Relaxed crystal structures

TmNi2In (Fm-3m), relaxed in r2SCAN:
{"group": "Fm-3m", "cell": {"a": 6.376}, "sites": [["Tm", "4a", 0, 0, 0], ["In", "4b", 0.5, 0.5, 0.5], ["Ni", "8c", 0.25, 0.25, 0.25]]}

TmNi2In (P63/mmc), no spin, relaxed in r2SCAN:
{"group": "P6_3/mmc", "cell": {"a": 4.347, "c": 8.278}, "sites": [["Tm", "2c", "1/3", "2/3", 0.25], ["In", "2a", 0, 0, 0], ["Ni", "4f", "1/3", "2/3", 0.5864]]}

Tm2NiPd3Sn2 (Pn-3m), relaxed in r2SCAN:
{"group": "Pn-3m", "origin": 2, "cell": {"a": 6.614}, "sites": [["Tm", "4b", 0, 0, 0], ["Sn", "4c", 0.5, 0.5, 0.5], ["Ni", "2a", 0.25, 0.25, 0.25], ["Pd", "6d", 0.25, 0.75, 0.75]]}

Tm3ScNi8Sn4 (Pm-3m), relaxed in r2SCAN:
{"group": "Pm-3m", "cell": {"a": 6.327}, "sites": [["Sc", "1a", 0, 0, 0], ["Tm", "3c", 0, 0.5, 0.5], ["Sn", "1b", 0.5, 0.5, 0.5], ["Sn", "3d", 0.5, 0, 0], ["Ni", "8g", 0.2422, 0.2422, 0.2422]]}

Tm2NiPd3In2 (Pn-3m), relaxed in r2SCAN:
{"group": "Pn-3m", "origin": 2, "cell": {"a": 6.614}, "sites": [["Tm", "4b", 0, 0, 0], ["In", "4c", 0.5, 0.5, 0.5], ["Ni", "2a", 0.25, 0.25, 0.25], ["Pd", "6d", 0.25, 0.75, 0.75]]}

Tm2NiPd3Pb2 (Pn-3m), relaxed in PBEsol:
{"group": "Pn-3m", "origin": 2, "cell": {"a": 6.659}, "sites": [["Tm", "4b", 0, 0, 0], ["Pb", "4c", 0.5, 0.5, 0.5], ["Ni", "2a", 0.25, 0.25, 0.25], ["Pd", "6d", 0.25, 0.75, 0.75]]}

Tm3ScNi8Sn4 (P-6m2), relaxed in r2SCAN:
{"group": "P-6m2", "cell": {"a": 4.277, "c": 16.802}, "sites": [["Sc", "1c", "1/3", "2/3", 0], ["Tm", "1d", "1/3", "2/3", 0.5], ["Tm", "2i", "2/3", "1/3", 0.2466], ["Sn", "2g", 0, 0, 0.1182], ["Sn", "2g", 0, 0, 0.3732], ["Ni", "2i", "2/3", "1/3", 0.0778], ["Ni", "2i", "2/3", "1/3", 0.4158], ["Ni", "2h", "1/3", "2/3", 0.1622], ["Ni", "2h", "1/3", "2/3", 0.3302]]}

Tm3ScNi8Sn4 (Pmm2), relaxed in r2SCAN:
{"group": "Pmm2", "cell": {"a": 4.275, "b": 8.403, "c": 7.409}, "sites": [["Sc", "1a", 0, 0, 0.3333], ["Tm", "1c", 0.5, 0, 0.8355], ["Tm", "1b", 0, 0.5, 0.6654], ["Tm", "1d", 0.5, 0.5, 0.1686], ["Sn", "2g", 0, 0.2469, 0.0016], ["Sn", "2h", 0.5, 0.2439, 0.4999], ["Ni", "2g", 0, 0.3292, 0.3341], ["Ni", "2h", 0.5, 0.3344, 0.8335], ["Ni", "2g", 0, 0.1629, 0.6651], ["Ni", "2h", 0.5, 0.1599, 0.1703]]}
